Relaxed structures: Pm-3m NiAl(110) on I4/mcm Ta2Ni(101)

10 cells of NiAl(110) on 5 of Ta2Ni(101), with [1-1-1] along [1-3-1]; the film is strained by +3.1% and +1.4% in the plane and −1.0% along its normal. The learned potential PET-MAD placed the film on the substrate, for up to three pairs of terminations. DFT then relaxed up to 6 Å on each side of the interface, with the rest of the substrate held and the rest of the film rigid, and the same atoms of each slab alone.

The strained slab of Pm-3m NiAl(110) alone (60 Al and 60 Ni atoms), relaxed in r2SCAN+rVV10:
120
Lattice="-8.7992 4.8455 0 -7.3262 -9.691 0 0 0 23.04" pbc="T T F"
Al -9.377 -6.249 6.479
Al -5.272 -5.764 6.48
Al -13.776 -3.826 6.479
Al -9.671 -3.341 6.479
Al -5.566 -2.857 6.479
Al -9.966 -0.434 6.48
Al -5.861 0.051 6.48
Al -1.756 0.535 6.479
Al -10.261 2.474 6.479
Al -6.156 2.958 6.479
Ni -7.177 -7.461 6.638
Ni -11.576 -5.038 6.638
Ni -7.471 -4.552 6.638
Ni -3.366 -4.068 6.638
Ni -11.871 -2.13 6.638
Ni -7.766 -1.646 6.638
Ni -3.661 -1.162 6.638
Ni -8.061 1.262 6.638
Ni -3.956 1.748 6.638
Ni -8.355 4.17 6.638
Al -7.03 -8.914 8.52
Ni -9.229 -7.703 8.544
Al -11.429 -6.491 8.52
Al -7.324 -6.007 8.52
Ni -13.629 -5.28 8.545
Ni -9.524 -4.795 8.545
Ni -5.419 -4.311 8.545
Al -11.724 -3.584 8.52
Al -7.619 -3.099 8.52
Al -3.514 -2.615 8.52
Ni -13.924 -2.372 8.545
Ni -9.819 -1.888 8.545
Ni -5.713 -1.403 8.544
Ni -1.609 -0.919 8.545
Al -12.018 -0.676 8.52
Al -7.913 -0.192 8.52
Al -3.808 0.293 8.519
Ni -10.113 1.02 8.545
Ni -6.008 1.504 8.544
Al -8.208 2.716 8.52
Ni -7.176 -7.46 10.505
Al -9.376 -6.249 10.523
Al -5.271 -5.764 10.523
Ni -11.576 -5.037 10.505
Ni -7.471 -4.553 10.505
Ni -3.366 -4.069 10.505
Al -13.776 -3.826 10.523
Al -9.671 -3.342 10.522
Al -5.566 -2.857 10.522
Ni -11.87 -2.13 10.505
Ni -7.766 -1.646 10.505
Ni -3.661 -1.161 10.505
Al -9.965 -0.434 10.522
Al -5.86 0.05 10.522
Al -1.755 0.535 10.522
Ni -8.06 1.262 10.505
Ni -3.955 1.746 10.505
Al -10.26 2.473 10.523
Al -6.155 2.958 10.523
Ni -8.355 4.169 10.505
Al -7.028 -8.914 12.511
Ni -9.229 -7.703 12.522
Al -11.428 -6.491 12.511
Al -7.323 -6.006 12.511
Ni -13.628 -5.28 12.522
Ni -9.523 -4.796 12.522
Ni -5.418 -4.311 12.522
Al -11.723 -3.584 12.511
Al -7.618 -3.099 12.511
Al -3.513 -2.615 12.511
Ni -13.923 -2.373 12.522
Ni -9.818 -1.889 12.522
Ni -5.713 -1.404 12.522
Ni -1.608 -0.92 12.522
Al -12.017 -0.676 12.511
Al -7.912 -0.192 12.511
Al -3.807 0.293 12.511
Ni -10.113 1.019 12.522
Ni -6.008 1.503 12.522
Al -8.207 2.716 12.511
Ni -7.174 -7.46 14.464
Al -9.375 -6.248 14.518
Al -5.27 -5.764 14.518
Ni -11.574 -5.038 14.464
Ni -7.469 -4.553 14.464
Ni -3.364 -4.069 14.464
Al -13.774 -3.825 14.518
Al -9.669 -3.341 14.518
Al -5.564 -2.856 14.518
Ni -11.868 -2.13 14.464
Ni -7.763 -1.646 14.464
Ni -3.658 -1.161 14.464
Al -9.964 -0.434 14.518
Al -5.859 0.051 14.518
Al -1.754 0.536 14.518
Ni -8.058 1.261 14.464
Ni -3.953 1.746 14.464
Al -10.258 2.474 14.518
Al -6.154 2.958 14.518
Ni -8.353 4.169 14.464
Ni -9.226 -7.702 16.41
Ni -13.626 -5.279 16.41
Ni -9.521 -4.795 16.41
Ni -5.416 -4.31 16.41
Ni -13.921 -2.372 16.41
Ni -9.816 -1.888 16.41
Ni -5.711 -1.403 16.41
Ni -1.606 -0.919 16.41
Ni -10.11 1.02 16.41
Ni -6.005 1.504 16.41
Al -7.027 -8.913 16.532
Al -11.427 -6.49 16.532
Al -7.322 -6.006 16.532
Al -11.721 -3.583 16.532
Al -7.616 -3.098 16.532
Al -3.511 -2.614 16.532
Al -12.016 -0.676 16.532
Al -7.911 -0.191 16.532
Al -3.806 0.293 16.532
Al -8.205 2.716 16.532

The interface (60 Al, 95 Ni and 70 Ta atoms), relaxed in r2SCAN+rVV10:
225
Lattice="-8.7992 4.8455 0 -7.3262 -9.691 0 0 0 38.4" pbc="T T F"
Ta -12.115 -6.867 7.091
Ta -7.13 -6.867 7.091
Ta -10.944 -2.022 7.091
Ta -5.959 -2.022 7.091
Ta -9.774 2.824 7.091
Ta -12.23 -4.344 8.054
Ta -7.245 -4.344 8.054
Ta -11.059 0.502 8.054
Ta -6.074 0.502 8.054
Ta -1.089 0.502 8.054
Ni -14.652 -3.663 8.295
Ni -9.667 -3.663 8.295
Ni -4.682 -3.663 8.295
Ni -8.496 1.183 8.295
Ni -3.511 1.183 8.295
Ta -9.558 -6.218 8.549
Ta -13.372 -1.372 8.549
Ta -8.387 -1.372 8.549
Ta -3.402 -1.372 8.549
Ta -7.216 3.473 8.549
Ta -12.143 -6.847 9.887
Ta -7.158 -6.847 9.887
Ta -10.972 -2.002 9.887
Ta -5.987 -2.002 9.887
Ta -9.802 2.844 9.887
Ni -15.823 -4.621 10.185
Ni -10.838 -4.621 10.185
Ni -5.853 -4.621 10.185
Ni -9.668 0.225 10.185
Ni -4.683 0.225 10.185
Ta -13.343 -3.896 10.565
Ta -8.358 -3.896 10.565
Ta -3.373 -3.896 10.565
Ta -7.187 0.95 10.565
Ta -2.202 0.95 10.565
Ta -9.529 -6.257 11.761
Ta -13.343 -1.412 11.761
Ta -8.358 -1.412 11.761
Ta -3.373 -1.412 11.761
Ta -7.187 3.434 11.761
Ni -12.021 -5.535 12.097
Ni -7.036 -5.535 12.097
Ni -10.851 -0.69 12.097
Ni -5.866 -0.69 12.097
Ni -0.881 -0.69 12.097
Ta -6.934 -8.135 12.435
Ta -10.749 -3.289 12.435
Ta -5.764 -3.289 12.435
Ta -9.578 1.556 12.435
Ta -4.593 1.556 12.435
Ta -13.308 -3.875 13.644
Ta -8.323 -3.875 13.644
Ta -3.338 -3.875 13.644
Ta -7.152 0.97 13.644
Ta -2.167 0.97 13.644
Ni -8.214 -6.466 13.99
Ni -12.028 -1.62 13.99
Ni -7.043 -1.62 13.99
Ni -2.058 -1.62 13.99
Ni -5.873 3.225 13.99
Ta -10.702 -5.754 14.356
Ta -5.716 -5.744 14.36
Ta -9.529 -0.899 14.365
Ta -4.536 -0.909 14.351
Ta -8.357 3.946 14.367
Ta -6.878 -8.082 15.533
Ta -10.696 -3.257 15.509
Ta -5.699 -3.247 15.538
Ta -4.538 1.599 15.522
Ta -9.542 1.601 15.553
Ni -9.38 -7.383 15.892
Ni -3.212 -2.551 15.908
Ni -13.208 -2.536 15.884
Ni -8.203 -2.543 15.887
Ni -7.041 2.304 15.88
Ta -8.102 -5.127 16.238
Ta -11.93 -0.289 16.227
Ta -6.926 -0.294 16.216
Ta -1.912 -0.289 16.229
Ta -13.105 -5.144 16.25
Ta -4.488 -0.924 17.438
Ta -10.674 -5.759 17.52
Ta -9.485 -0.912 17.505
Ta -8.338 3.918 17.526
Ta -5.709 -5.744 17.564
Ni -4.403 -3.481 17.819
Ni -14.394 -3.442 17.789
Ni -9.407 -3.417 17.758
Ni -8.233 1.423 17.76
Ni -3.225 1.398 17.783
Ta -11.906 -2.835 18.044
Ta -8.088 -7.583 18.1
Ta -6.901 -2.777 18.103
Ta -5.679 2.084 18.079
Ta -10.745 1.987 18.219
Ta -8.168 -5.047 19.148
Ta -1.948 -0.279 19.143
Ta -6.874 -0.188 19.126
Ta -11.96 -0.429 19.185
Ta -13.245 -5.111 19.273
Ni -10.64 -4.295 19.601
Ni -9.401 0.486 19.606
Ni -4.416 0.453 19.61
Ni -5.548 -4.299 19.729
Ni -15.643 -4.214 19.677
Ni -4.907 -1.954 19.717
Ni -5.888 2.379 20.657
Al -11.646 -2.488 21.14
Al -6.964 -7.291 21.177
Al -7.623 -1.833 21.21
Ni -10.122 2.421 21.23
Ni -9.154 -6.187 21.315
Al -3.567 1.701 21.348
Al -8.047 3.825 21.254
Ni -4.88 -5.89 21.412
Ni -13.707 -3.869 21.404
Al -3.349 -3.879 21.403
Ni -9.331 -3.556 21.432
Al -3.415 -1.115 21.416
Ni -1.358 0.483 21.449
Al -7.931 1.08 21.386
Al -11.492 -5.319 21.457
Al -7.087 -4.573 21.542
Ni -10.071 -0.624 21.451
Ni -5.741 -0.141 21.475
Al -8.962 -7.757 23.348
Al -13.453 -5.441 23.3
Ni -15.596 -4.164 23.294
Ni -11.562 -3.75 23.329
Al -9.644 -2.04 23.325
Al -5.495 -1.569 23.325
Al -1.365 -1.03 23.32
Ni -11.826 -0.819 23.313
Ni -7.691 -0.361 23.328
Al -9.939 0.916 23.302
Al -5.794 1.429 23.27
Ni -8.031 2.568 23.334
Ni -11.164 -6.633 23.398
Ni -7.057 -6.123 23.375
Al -9.307 -4.918 23.384
Al -5.174 -4.396 23.387
Ni -7.448 -3.17 23.406
Ni -3.275 -2.642 23.42
Al -13.697 -2.477 23.366
Ni -3.583 0.238 23.386
Al -6.949 -7.583 25.337
Ni -5.028 -5.872 25.34
Al -11.369 -5.153 25.343
Ni -13.579 -3.964 25.318
Ni -9.453 -3.444 25.34
Ni -5.347 -2.946 25.327
Al -11.657 -2.251 25.324
Ni -9.755 -0.551 25.296
Ni -5.659 -0.044 25.332
Ni -1.537 0.427 25.322
Al -11.943 0.655 25.331
Al -7.854 1.135 25.319
Ni -10.053 2.359 25.318
Ni -5.953 2.833 25.299
Al -8.146 4.056 25.314
Ni -9.14 -6.358 25.352
Al -7.245 -4.663 25.351
Al -7.555 -1.739 25.359
Al -3.446 -1.241 25.363
Al -3.739 1.64 25.363
Al -9.015 -7.813 27.325
Ni -11.215 -6.603 27.337
Ni -7.11 -6.118 27.337
Al -13.414 -5.39 27.325
Al -9.309 -4.906 27.325
Al -5.204 -4.421 27.325
Ni -15.614 -4.18 27.337
Ni -11.509 -3.695 27.337
Ni -7.404 -3.211 27.337
Ni -3.3 -2.726 27.337
Al -13.709 -2.483 27.325
Al -9.604 -1.998 27.325
Al -5.499 -1.514 27.325
Al -1.394 -1.029 27.325
Ni -11.804 -0.788 27.337
Ni -7.699 -0.303 27.337
Ni -3.594 0.181 27.337
Al -9.899 0.909 27.325
Al -5.793 1.394 27.325
Ni -7.994 2.604 27.337
Al -6.961 -7.57 29.332
Ni -9.16 -6.36 29.278
Ni -5.055 -5.875 29.278
Al -11.361 -5.147 29.332
Al -7.256 -4.663 29.332
Ni -13.56 -3.937 29.278
Ni -9.455 -3.452 29.278
Ni -5.35 -2.968 29.278
Al -11.655 -2.24 29.332
Al -7.55 -1.756 29.332
Al -3.445 -1.271 29.332
Ni -9.75 -0.545 29.278
Ni -5.645 -0.061 29.278
Ni -1.54 0.424 29.278
Al -11.95 0.667 29.332
Al -7.845 1.152 29.332
Al -3.74 1.636 29.332
Ni -10.044 2.362 29.278
Ni -5.939 2.847 29.278
Al -8.14 4.059 29.332
Ni -11.213 -6.601 31.225
Ni -7.108 -6.117 31.225
Ni -15.612 -4.179 31.225
Ni -11.507 -3.694 31.225
Ni -7.402 -3.21 31.225
Ni -3.297 -2.725 31.225
Ni -11.802 -0.787 31.225
Ni -7.697 -0.302 31.225
Ni -3.592 0.182 31.225
Ni -7.991 2.605 31.225
Al -9.013 -7.812 31.346
Al -13.413 -5.39 31.346
Al -9.308 -4.905 31.346
Al -5.203 -4.42 31.346
Al -13.707 -2.482 31.346
Al -9.602 -1.998 31.346
Al -5.497 -1.513 31.346
Al -1.392 -1.028 31.346
Al -9.897 0.91 31.346
Al -5.792 1.394 31.346

The interface (60 Al, 95 Ni and 70 Ta atoms), relaxed in r2SCAN+rVV10:
225
Lattice="-8.7992 4.8455 0 -7.3262 -9.691 0 0 0 38.4" pbc="T T F"
Ni -14.581 -3.509 7.131
Ni -9.597 -3.509 7.131
Ni -4.612 -3.509 7.131
Ni -8.426 1.337 7.131
Ni -3.441 1.337 7.131
Ta -9.529 -6.194 7.629
Ta -13.343 -1.349 7.629
Ta -8.358 -1.349 7.629
Ta -3.373 -1.349 7.629
Ta -7.188 3.497 7.629
Ta -12.099 -6.888 8.678
Ta -7.114 -6.888 8.678
Ta -10.928 -2.042 8.678
Ta -5.944 -2.042 8.678
Ta -9.758 2.803 8.678
Ni -15.824 -4.608 8.914
Ni -10.839 -4.608 8.914
Ni -5.854 -4.608 8.914
Ni -9.668 0.237 8.914
Ni -4.683 0.237 8.914
Ta -13.266 -3.893 9.176
Ta -8.281 -3.893 9.176
Ta -3.296 -3.893 9.176
Ta -7.111 0.952 9.176
Ta -2.126 0.952 9.176
Ta -9.518 -6.248 10.502
Ta -13.332 -1.403 10.502
Ta -8.347 -1.403 10.502
Ta -3.362 -1.403 10.502
Ta -7.177 3.443 10.502
Ni -12.018 -5.525 10.823
Ni -7.033 -5.525 10.823
Ni -10.847 -0.679 10.823
Ni -5.862 -0.679 10.823
Ni -0.877 -0.679 10.823
Ta -6.926 -8.139 11.19
Ta -10.741 -3.293 11.19
Ta -5.756 -3.293 11.19
Ta -9.57 1.552 11.19
Ta -4.585 1.552 11.19
Ta -13.308 -3.875 12.372
Ta -8.323 -3.875 12.372
Ta -3.338 -3.875 12.372
Ta -7.152 0.97 12.372
Ta -2.167 0.97 12.372
Ni -8.214 -6.466 12.718
Ni -12.028 -1.62 12.718
Ni -7.043 -1.62 12.718
Ni -2.058 -1.62 12.718
Ni -5.873 3.225 12.718
Ta -10.706 -5.752 13.064
Ta -5.721 -5.752 13.064
Ta -9.536 -0.906 13.064
Ta -4.551 -0.906 13.064
Ta -8.365 3.939 13.064
Ta -6.892 -8.102 14.273
Ta -10.706 -3.256 14.273
Ta -5.721 -3.256 14.273
Ta -9.536 1.589 14.273
Ta -4.551 1.59 14.273
Ni -9.383 -7.399 14.598
Ni -13.193 -2.52 14.618
Ni -8.212 -2.506 14.601
Ni -7.032 2.288 14.62
Ni -3.244 -2.526 14.658
Ta -13.107 -5.109 14.935
Ta -8.101 -5.101 14.976
Ta -6.91 -0.278 15.02
Ta -1.986 -0.277 14.97
Ta -11.905 -0.244 14.994
Ta -10.663 -5.721 16.037
Ta -8.335 3.983 16.047
Ta -5.671 -5.702 16.171
Ta -9.494 -0.851 16.232
Ta -4.5 -0.873 16.273
Ni -14.364 -3.432 16.511
Ni -9.346 -3.396 16.489
Ni -8.217 1.362 16.514
Ni -4.365 -3.481 16.613
Ni -3.245 1.368 16.565
Ta -8.085 -7.6 16.79
Ta -6.895 -2.706 16.794
Ta -11.896 -2.614 16.853
Ta -5.723 2.044 16.887
Ta -10.728 2.082 16.926
Ta -13.067 -5.113 17.987
Ta -8.05 -5.155 18.069
Ni -10.521 -4.38 18.143
Ta -2.002 -0.317 18.18
Ni -15.584 -4.439 18.29
Ta -6.887 -0.214 18.324
Ni -5.514 -4.507 18.409
Ta -11.853 -0.236 18.532
Ni -9.328 0.476 18.494
Ni -4.395 0.488 18.629
Ta -8.085 2.809 18.569
Ta -10.582 -6.806 18.656
Ta -5.572 -7.027 18.821
Ta -4.264 -2.149 18.883
Ta -9.423 -2.004 18.913
Ta -6.895 -2.884 19.477
Ta -8.232 -7.843 19.556
Ta -11.947 -3.226 19.659
Ta -10.438 2.216 19.832
Ta -5.72 2.376 19.811
Al -9.663 -4.565 20.263
Al -14.416 -4.788 20.418
Ni -5.09 -5.346 20.82
Ni -9.187 3.974 20.921
Ni -9.821 0.039 21.008
Ni -5.525 0.123 20.95
Ni -12.036 -5.374 21.093
Al -3.238 -0.725 21.116
Al -7.653 -1.021 21.231
Al -7.982 1.668 21.154
Al -10.886 -7.666 21.315
Al -3.5 -3.679 21.298
Ni -9.41 -2.608 21.421
Al -11.607 -1.386 21.42
Al -6.726 -7.036 21.515
Ni -8.972 -6.243 21.547
Ni -5.542 -2.456 21.462
Al -7.339 -4.373 21.554
Ni -13.365 -3.096 21.579
Ni -8.801 -8.694 21.716
Al -5.782 1.926 23.015
Al -9.985 1.494 23.101
Al -13.356 -4.914 23.178
Al -9.412 -4.389 23.225
Ni -11.493 -3.108 23.227
Ni -7.765 0.355 23.24
Ni -7.978 3.125 23.201
Ni -6.759 -8.647 23.287
Ni -11.183 -6.141 23.306
Al -5.325 -3.923 23.338
Ni -7.498 -2.565 23.264
Ni -3.431 -2.193 23.28
Al -9.659 -1.304 23.33
Al -5.591 -0.915 23.269
Al -1.403 -0.659 23.308
Ni -3.646 0.583 23.255
Al -13.714 -1.819 23.431
Ni -11.867 -0.105 23.402
Ni -7.211 -5.681 23.484
Al -9.048 -7.349 23.553
Ni -13.289 -6.346 25.186
Al -11.404 -4.615 25.244
Ni -13.588 -3.467 25.244
Ni -9.53 -2.901 25.226
Ni -5.688 0.525 25.218
Al -7.892 1.711 25.242
Al -11.12 -7.56 25.279
Al -6.986 -7.124 25.337
Ni -9.221 -5.777 25.323
Ni -5.16 -5.311 25.336
Al -15.478 -5.168 25.272
Al -7.344 -4.078 25.284
Al -3.248 -3.597 25.323
Ni -5.465 -2.396 25.26
Al -11.704 -1.703 25.285
Al -7.629 -1.16 25.27
Al -3.518 -0.753 25.289
Ni -9.848 0.065 25.281
Ni -1.551 0.829 25.32
Ni -10.123 2.839 25.269
Ni -6.858 -8.492 27.282
Al -9.058 -7.279 27.271
Ni -11.258 -6.069 27.282
Ni -7.153 -5.584 27.282
Al -13.457 -4.856 27.271
Al -9.352 -4.372 27.271
Al -5.247 -3.887 27.271
Ni -11.553 -3.162 27.282
Ni -7.447 -2.677 27.282
Ni -3.343 -2.192 27.282
Al -13.752 -1.949 27.271
Al -9.647 -1.465 27.271
Al -5.542 -0.98 27.271
Al -1.437 -0.496 27.271
Ni -11.847 -0.254 27.282
Ni -7.742 0.23 27.282
Ni -3.637 0.715 27.282
Al -9.941 1.443 27.271
Al -5.837 1.927 27.271
Ni -8.037 3.138 27.282
Ni -8.909 -8.733 29.224
Ni -13.308 -6.311 29.224
Ni -9.203 -5.826 29.224
Ni -5.098 -5.341 29.224
Ni -13.603 -3.403 29.224
Ni -9.498 -2.919 29.224
Ni -5.393 -2.434 29.224
Ni -9.793 -0.011 29.224
Ni -5.688 0.473 29.224
Ni -10.087 2.896 29.224
Al -11.109 -7.521 29.278
Al -7.004 -7.037 29.278
Al -15.509 -5.098 29.278
Al -11.404 -4.614 29.278
Al -7.299 -4.129 29.278
Al -3.194 -3.645 29.278
Al -11.698 -1.706 29.278
Al -7.593 -1.222 29.278
Al -3.489 -0.737 29.278
Al -7.888 1.685 29.278
Ni -6.856 -8.491 31.17
Ni -11.256 -6.068 31.17
Ni -7.151 -5.583 31.17
Ni -11.55 -3.16 31.17
Ni -7.445 -2.676 31.17
Ni -3.34 -2.191 31.17
Ni -11.845 -0.253 31.17
Ni -7.74 0.231 31.17
Ni -3.635 0.716 31.17
Ni -8.034 3.139 31.17
Al -9.056 -7.279 31.291
Al -13.456 -4.856 31.291
Al -9.351 -4.371 31.291
Al -5.246 -3.887 31.291
Al -13.75 -1.948 31.291
Al -9.645 -1.464 31.291
Al -5.54 -0.979 31.291
Al -1.435 -0.495 31.291
Al -9.94 1.443 31.291
Al -5.835 1.928 31.291
